Relaxed surfaces of Ba3V4O13 (C2/c)

Miller indices refer to the conventional cell with roughly a = 16.1 Å, b = 8.9 Å, c = 10.2 Å, beta = 114.4°. A slab's termination, or an adsorbate's site, needn't be the most stable one. Unless it was free, the lattice is the bulk crystal's, which may come from another functional.

A (11-1) slab (18 Ba, 78 O and 24 V atoms), relaxed in r2SCAN with the first 48 atoms held:
120
Lattice="9.1345 0 0 1.5241 11.2171 0 0 0 34.9702" pbc="T T F"
Ba 7.879 2.189 13.203
O 9.795 8.88 13.429
O 5.372 10.117 13.582
O 2.075 6.145 13.894
O 8.584 5.072 14.488
O 5.287 1.1 14.801
O 0.864 2.337 14.953
O 3.692 3.183 15.206
Ba 2.78 9.028 15.179
Ba 7.715 9.736 15.235
O 6.486 3.513 15.33
O 8.326 0.242 15.407
V 5.084 2.464 15.711
V 7.422 5.005 15.661
O 6.435 6.455 15.665
V 0.435 1.149 16.069
Ba 1.707 4.773 16.271
O 1.753 0.152 16.394
O 5.226 8.864 16.43
O 9.725 8.294 16.548
O 3.731 6.601 16.613
V 5.272 7.226 16.821
O 8.198 4.871 17.106
O 4.951 2.079 17.417
O 9.004 2.021 17.553
O 7.28 10.446 17.864
V 10.207 8.091 18.149
O 5.753 7.023 18.422
O 2.613 8.716 18.357
O 1.118 6.453 18.54
O 3.067 3.948 18.577
Ba 4.637 10.544 18.699
V 4.385 2.951 18.901
V 8.87 1.636 19.259
O 9.044 8.862 19.305
V 8.057 10.312 19.309
O 7.468 0.587 19.641
O 5.629 3.858 19.563
Ba 7.764 5.581 19.735
O 1.128 0.917 19.764
Ba 3.564 6.289 19.791
O 3.956 1.763 20.017
O 8.668 3 20.169
O 6.895 10.245 20.482
O 4.269 9.172 21.076
O 0.972 5.2 21.389
O 5.684 6.437 21.541
Ba 6.075 1.91 21.767
O 4 1.081 8.058
O 1.973 8.191 8.264
O 9.664 10.497 8.485
O 6.702 9.496 8.635
O 5.356 7.024 8.663
O 3.277 10.674 8.758
Ba 7.179 5.072 8.891
Ba 2.959 5.927 8.893
V 1.826 9.664 9.021
V 2.757 0.887 9.095
O 1.763 2.397 9.072
V 6.264 8.198 9.521
Ba 6.115 0.544 9.686
O 8.115 2.619 9.762
O 9.682 4.83 9.756
O 4.91 4.197 9.902
O 7.641 7.332 10.014
V 0.541 3.153 10.119
O 3.457 0.712 10.588
O 1.58 9.335 10.773
O 5.398 8.851 11
O 2.568 6.537 11.343
V 5.377 3.986 11.516
O 0.889 2.908 11.747
O 6.916 4.648 11.668
O 5.475 2.364 11.91
O 8.872 11.097 12.049
Ba 9.006 6.526 12.175
V 10.208 10.09 12.305
O 4.2 4.723 12.676
V 5.558 8.707 12.724
V 3.292 6.224 12.796
O 2.32 10.991 12.976
Ba 2.939 1.449 13.12
O 7.014 8.073 13.155
O 4.264 7.609 13.324
O 2.08 7.708 21.646
Ba 1.881 2.65 21.85
O 8.465 7.244 21.815
O 4.023 4.326 21.994
V 9.921 6.61 22.246
V 3.051 9.093 22.174
O 2.144 10.594 22.294
V 5.271 5.227 22.666
Ba 6.472 8.791 22.796
O 6.606 4.22 22.921
O 8.48 1.736 23.06
O 3.931 1.192 23.224
O 8.562 10.669 23.302
V 8.577 0.114 23.454
O 3.776 8.78 23.627
O 0.946 6.466 23.97
O 4.764 5.982 24.197
O 1.363 3.387 24.382
V 4.278 0.947 24.851
O 7.838 7.985 24.956
O 10.569 11.12 25.068
O 5.839 1.481 25.208
O 5.796 10.487 25.214
Ba 7.839 3.555 25.284
V 9.215 7.119 25.45
O 3.057 1.703 25.898
V 2.063 3.213 25.875
V 4.518 5.653 25.949
Ba 3.385 9.39 26.077
Ba 8.299 10.245 26.079
O 3.067 4.643 26.212
O 8.776 5.821 26.335
O 10.122 8.293 26.307
O 5.814 4.82 26.485
O 4.371 7.126 26.706
O 0.819 3.019 26.913
